Relaxed structures: P-3m1 Co2AlSi2(0001) on C2/c BiVO4(11-1)

5 cells of Co2AlSi2(0001) on 2 of BiVO4(11-1), with [1-100] along [1-10]; the film is strained by +2.4% and −3.3% in the plane and +0.5% along its normal. The learned potential PET-MAD placed the film on the substrate, for up to three pairs of terminations. DFT then relaxed up to 6 Å on each side of the interface, with the rest of the substrate held and the rest of the film rigid, and the same atoms of each slab alone.

The interface (15 Al, 16 Bi, 30 Co, 64 O, 30 Si and 16 V atoms), relaxed in r2SCAN+rVV10:
171
Lattice="2.558 6.3216 0 -7.6774 6.3216 0 0 0 44.8" pbc="T T F"
O -4.268 4.453 6.52
O 0.85 4.453 6.52
Bi -2.593 6.333 6.741
Bi 2.524 6.333 6.741
O -0.629 2.168 6.923
O -3.189 8.49 6.923
O -5.845 7.436 7.378
O -0.727 7.436 7.378
V -0.108 3.641 7.589
V -2.668 9.962 7.589
O -1.535 4.681 7.876
O -4.095 11.002 7.876
O -3.68 6.241 8.591
O 1.437 6.241 8.591
V -5.091 7.29 8.878
V 0.026 7.29 8.878
O 0.704 3.413 9.133
O -1.855 9.735 9.133
O -1.863 2.368 9.647
O -4.423 8.69 9.647
O -6.276 6.695 9.909
O -1.158 6.695 9.909
Bi -2.598 4.568 9.98
Bi -5.158 10.89 9.98
Bi -0.018 2.014 11.212
Bi -2.578 8.335 11.212
O -3.87 6.221 11.35
O 1.248 6.221 11.35
O -0.72 4.277 11.564
O -3.28 10.598 11.564
O -3.279 3.327 11.983
O -5.839 9.648 11.983
V -5.115 5.631 12.362
V 0.003 5.631 12.362
O -6.386 6.762 12.641
O -1.268 6.762 12.641
O -1.285 1.874 13.243
O -3.845 8.196 13.243
V -2.556 3.005 13.522
V -5.116 9.327 13.522
O -4.392 5.309 13.9
O 0.726 5.309 13.9
O -1.833 4.359 14.32
O -4.393 10.681 14.32
O -6.387 8.772 14.546
O -1.269 8.772 14.546
Bi 0.003 0.347 14.697
Bi -2.557 6.668 14.697
Bi 0.002 4.034 15.861
Bi -2.558 10.355 15.861
O -1.286 1.93 16.011
O -3.845 8.252 16.011
O -5.84 6.343 16.238
O -0.722 6.343 16.238
O -3.281 5.393 16.658
O 1.837 5.393 16.658
V -5.116 7.697 17.036
V 0.001 7.697 17.036
O -6.387 8.828 17.315
O -1.27 8.828 17.315
O -1.287 3.94 17.917
O -3.846 10.261 17.917
V -2.558 5.071 18.196
V -5.117 11.393 18.196
O -4.393 7.375 18.574
O 0.724 7.375 18.574
O -1.884 6.402 19.035
O -6.943 6.366 19.082
O -3.819 4.467 19.215
O 1.299 4.502 19.194
Bi -2.49 8.804 19.309
Bi 0.03 2.455 19.395
Bi -5.124 6.1 20.571
Bi 0.004 6.151 20.584
O -1.08 3.932 20.776
O -3.606 10.319 20.788
O -5.799 8.545 20.858
O -0.805 8.505 20.893
O -0.801 1.159 21.408
V -2.492 3.465 21.698
V -5.062 9.885 21.651
O 1.527 4.849 21.822
O -3.505 4.91 21.975
O -3.346 7.458 21.97
O -6.277 6.136 22.527
O -1.18 5.967 22.675
V 0.052 0.769 22.87
V -2.783 6.367 23.064
O -2.084 3.025 23.21
O -4.682 9.588 23.303
O 0.615 2.153 23.57
Bi 0.39 4.314 24.115
Bi -2.626 9.838 24.063
O 1.697 6.421 24.311
O -4.077 5.704 24.378
O -2.166 7.59 24.421
Si -4.545 5.769 25.979
Si 1.877 6.729 25.974
Si -1.745 7.74 26.043
Si -5.279 9.11 26.099
Si -1.382 4.122 26.164
Co -3.067 9.628 26.692
Co 1.035 4.517 26.819
Co -2.098 2.01 26.886
Co -6.126 7.117 26.881
Co -2.546 5.843 27.074
Al -4.426 11.327 27.42
Al 0.135 2.458 27.52
Al -3.465 3.736 27.572
Al -0.324 6.229 27.554
Al -3.909 7.58 27.675
Co -1.179 4.136 28.432
Co -4.821 5.421 28.367
Co 1.867 6.662 28.369
Co -1.709 7.99 28.402
Co -5.289 9.256 28.398
Si -2.061 2.061 29.207
Si 1.03 4.609 29.209
Si -6.181 7.125 29.201
Si -3.099 9.7 29.184
Si -2.569 5.848 29.271
Si -1.189 4.132 30.641
Si -4.79 5.412 30.613
Si 1.872 6.673 30.614
Si -1.706 7.956 30.626
Si -5.286 9.205 30.625
Co -2.058 2.054 31.478
Co 1.012 4.582 31.478
Co -2.57 5.847 31.478
Co -6.153 7.111 31.478
Co -3.083 9.64 31.478
Al 0.156 2.483 32.227
Al -3.427 3.747 32.227
Al -0.356 6.276 32.227
Al -3.939 7.54 32.227
Al -4.451 11.333 32.227
Co -1.214 4.176 32.977
Co -4.796 5.441 32.977
Co 1.857 6.705 32.977
Co -1.726 7.969 32.977
Co -5.309 9.234 32.977
Si -2.074 2.083 33.813
Si 0.996 4.612 33.813
Si -2.586 5.876 33.813
Si -6.169 7.141 33.813
Si -3.099 9.669 33.813
Si -1.203 4.161 35.246
Si -4.785 5.426 35.246
Si 1.868 6.69 35.246
Si -1.715 7.954 35.246
Si -5.297 9.219 35.246
Co -2.067 2.076 36.042
Co 1.004 4.604 36.042
Co -2.579 5.869 36.042
Co -6.162 7.133 36.042
Co -3.091 9.662 36.042
Al 0.148 2.501 36.916
Al -3.434 3.765 36.916
Al -0.364 6.294 36.916
Al -3.947 7.558 36.916
Al -4.459 11.351 36.916
Co -1.221 4.196 37.594
Co -4.804 5.46 37.594
Co 1.849 6.724 37.594
Co -1.733 7.989 37.594
Co -5.316 9.253 37.594
Si -2.077 2.09 38.342
Si 0.993 4.618 38.342
Si -2.589 5.883 38.342
Si -6.172 7.147 38.342
Si -3.101 9.675 38.342

The strained slab of P-3m1 Co2AlSi2(0001) alone (15 Al, 30 Co and 30 Si atoms), relaxed in r2SCAN+rVV10:
75
Lattice="2.558 6.3216 0 -7.6774 6.3216 0 0 0 25.6" pbc="T T F"
Si -1.185 4.162 6.664
Si -4.767 5.427 6.664
Si 1.886 6.691 6.664
Si -1.697 7.955 6.664
Si -5.279 9.22 6.664
Co -2.045 2.059 7.418
Co 1.025 4.587 7.418
Co -2.558 5.852 7.418
Co -6.14 7.116 7.418
Co -3.07 9.645 7.418
Al 0.167 2.491 8.117
Al -3.415 3.755 8.117
Al -0.345 6.284 8.117
Al -3.927 7.548 8.117
Al -4.44 11.341 8.117
Co -1.2 4.183 8.97
Co -4.783 5.447 8.97
Co 1.87 6.712 8.97
Co -1.712 7.976 8.97
Co -5.295 9.24 8.97
Si -2.063 2.092 9.78
Si 1.008 4.621 9.78
Si -2.575 5.885 9.78
Si -6.158 7.15 9.78
Si -3.087 9.678 9.78
Si -1.191 4.163 11.198
Si -4.774 5.427 11.198
Si 1.879 6.691 11.198
Si -1.703 7.956 11.198
Si -5.286 9.22 11.198
Co -2.053 2.069 12.051
Co 1.017 4.598 12.051
Co -2.565 5.862 12.051
Co -6.148 7.127 12.051
Co -3.078 9.655 12.051
Al 0.161 2.498 12.8
Al -3.422 3.763 12.8
Al -0.351 6.291 12.8
Al -3.934 7.556 12.8
Al -4.446 11.348 12.8
Co -1.209 4.192 13.55
Co -4.791 5.456 13.55
Co 1.861 6.721 13.55
Co -1.721 7.985 13.55
Co -5.304 9.249 13.55
Si -2.069 2.099 14.386
Si 1.001 4.628 14.386
Si -2.581 5.892 14.386
Si -6.164 7.156 14.386
Si -3.094 9.685 14.386
Si -1.198 4.177 15.819
Si -4.78 5.441 15.819
Si 1.873 6.705 15.819
Si -1.71 7.97 15.819
Si -5.292 9.234 15.819
Co -2.062 2.091 16.614
Co 1.008 4.62 16.614
Co -2.574 5.884 16.614
Co -6.157 7.149 16.614
Co -3.087 9.677 16.614
Al 0.153 2.517 17.489
Al -3.429 3.781 17.489
Al -0.359 6.31 17.489
Al -3.942 7.574 17.489
Al -4.454 11.367 17.489
Co -1.216 4.212 18.167
Co -4.799 5.476 18.167
Co 1.854 6.74 18.167
Co -1.728 8.004 18.167
Co -5.311 9.269 18.167
Si -2.072 2.105 18.915
Si 0.998 4.634 18.915
Si -2.584 5.898 18.915
Si -6.167 7.162 18.915
Si -3.097 9.691 18.915
